Relaxed surfaces of Zr2ReIn (Fm-3m)

Miller indices refer to the conventional cell with roughly a = 6.8 Å. A slab's termination, or an adsorbate's site, needn't be the most stable one. Unless it was free, the lattice is the bulk crystal's, which may come from another functional.

A (100) slab with F added as an adsorbate (1 F, 6 In, 6 Re and 12 Zr atoms), relaxed in r2SCAN with the first 14 atoms held:
25
Lattice="6.8169 0 0 0 6.8169 0 0 0 25.2253" pbc="T T F"
Zr 1.362 1.696 6.778
Zr 2.049 5.105 6.778
In 4.215 0.578 7.01
In 6.014 3.987 7.01
Re 3.267 3.193 8.119
Re 0.145 6.602 8.119
Zr 5.435 1.842 9.442
Zr 4.793 5.25 9.442
Zr 1.922 1.297 9.706
Zr 1.49 4.705 9.706
In 3.627 3.239 11.352
Re 6.715 3.264 11.352
In 6.601 6.648 11.352
Re 3.513 6.672 11.352
Zr 1.943 1.268 13.024
Zr 1.479 4.711 13.054
Zr 4.804 5.234 13.158
Zr 5.521 1.892 13.3
Re 3.33 3.261 14.594
Re 0.154 6.644 14.654
In 4.182 0.664 15.678
Zr 1.465 1.885 15.943
In 5.42 4.664 15.957
Zr 2.027 5.156 16.038
F 1.161 3.588 17.253

A (110) slab (4 In, 4 Re and 8 Zr atoms), relaxed in r2SCAN:
16
Lattice="4.8203 0 0 0 6.8169 0 0 0 22.2304" pbc="T T F"
In 0 3.408 7.271
Zr 2.41 1.58 7.49
Zr 2.41 5.237 7.49
Re 0 0 7.805
Re 2.41 3.408 9.843
Zr 0 1.719 9.867
Zr 0 5.098 9.867
In 2.41 0 9.963
In 0 3.408 12.268
Re 0 0 12.387
Zr 2.41 1.689 12.363
Zr 2.41 5.128 12.363
Re 2.41 3.408 14.426
Zr 0 1.828 14.741
Zr 0 4.989 14.741
In 2.41 0 14.96

A (110) slab with F added as an adsorbate (1 F, 8 In, 8 Re and 16 Zr atoms), relaxed in r2SCAN with the first 16 atoms held:
33
Lattice="4.8203 6.8169 0 -4.8203 6.8169 0 0 0 22.2304" pbc="T T F"
In 0 3.408 6.021
In 0 10.225 6.021
Zr -2.41 5.237 6.24
Zr 2.41 5.237 6.24
Zr -2.41 8.397 6.24
Zr 2.41 8.397 6.24
Re 0 0 6.555
Re 0 6.817 6.555
Zr 0 1.719 8.617
Re -2.41 3.408 8.593
Re 2.41 3.408 8.593
Zr 0 5.098 8.617
Zr 0 8.536 8.617
Zr 0 11.915 8.617
In -2.41 6.817 8.713
In 2.41 6.817 8.713
In 0.032 3.408 11.025
In 0.033 10.225 11.02
Zr -2.382 5.137 11.097
Zr 2.414 5.125 11.13
Re -4.802 6.804 11.131
Re 0.019 6.83 11.131
Zr -2.406 8.509 11.13
Zr 2.438 8.497 11.097
Re 2.386 10.225 13.136
Re 2.171 3.408 13.199
Zr 0.003 1.814 13.481
Zr 0.003 5.003 13.481
Zr 0.131 8.629 13.499
Zr 0.131 11.821 13.499
In 2.453 6.77 13.712
In -2.367 6.864 13.712
F -0.978 10.225 14.633

A (110) slab with F added as an adsorbate (1 F, 8 In, 8 Re and 16 Zr atoms), relaxed in r2SCAN with the first 16 atoms held:
33
Lattice="4.8203 6.8169 0 -4.8203 6.8169 0 0 0 22.2304" pbc="T T F"
In 0 3.408 6.021
In 0 10.225 6.021
Zr -2.41 5.237 6.24
Zr 2.41 5.237 6.24
Zr -2.41 8.397 6.24
Zr 2.41 8.397 6.24
Re 0 0 6.555
Re 0 6.817 6.555
Zr 0 1.719 8.617
Re -2.41 3.408 8.593
Re 2.41 3.408 8.593
Zr 0 5.098 8.617
Zr 0 8.536 8.617
Zr 0 11.915 8.617
In -2.41 6.817 8.713
In 2.41 6.817 8.713
Re 0 0 11.139
In 0 3.369 11.063
Zr -2.398 5.11 11.083
Zr 2.398 5.11 11.083
Re 0 6.817 11.1
Zr -2.398 8.523 11.083
Zr 2.398 8.523 11.083
In 0 10.264 11.063
Re -2.41 3.408 13.159
Re 2.41 3.408 13.159
In -2.189 6.817 13.515
In 2.189 6.817 13.515
Zr 0 1.715 13.561
Zr 0 4.881 13.551
Zr 0 8.752 13.551
Zr 0 11.919 13.561
F 0 0 14.902

A (110) slab with F added as an adsorbate (1 F, 8 In, 8 Re and 16 Zr atoms), relaxed in r2SCAN with the first 16 atoms held:
33
Lattice="4.8203 6.8169 0 -4.8203 6.8169 0 0 0 22.2304" pbc="T T F"
In 0 3.408 6.021
In 0 10.225 6.021
Zr -2.41 5.237 6.24
Zr 2.41 5.237 6.24
Zr -2.41 8.397 6.24
Zr 2.41 8.397 6.24
Re 0 0 6.555
Re 0 6.817 6.555
Zr 0 1.719 8.617
Re -2.41 3.408 8.593
Re 2.41 3.408 8.593
Zr 0 5.098 8.617
Zr 0 8.536 8.617
Zr 0 11.915 8.617
In -2.41 6.817 8.713
In 2.41 6.817 8.713
In 0 10.206 11.031
In 0 3.489 11.113
Zr -2.412 5.102 11.086
Zr 2.412 5.102 11.086
Re 0 6.851 11.083
Zr -2.419 8.521 11.069
Zr 2.419 8.521 11.069
Re 0 13.604 11.132
Re -2.382 10.171 13.132
Re 2.382 10.171 13.132
Zr 0 1.718 13.439
Zr 0 8.593 13.488
Zr 0 11.755 13.503
In -2.41 6.774 13.578
In 2.41 6.774 13.578
Zr 0 4.859 13.885
F 0 5.004 15.797
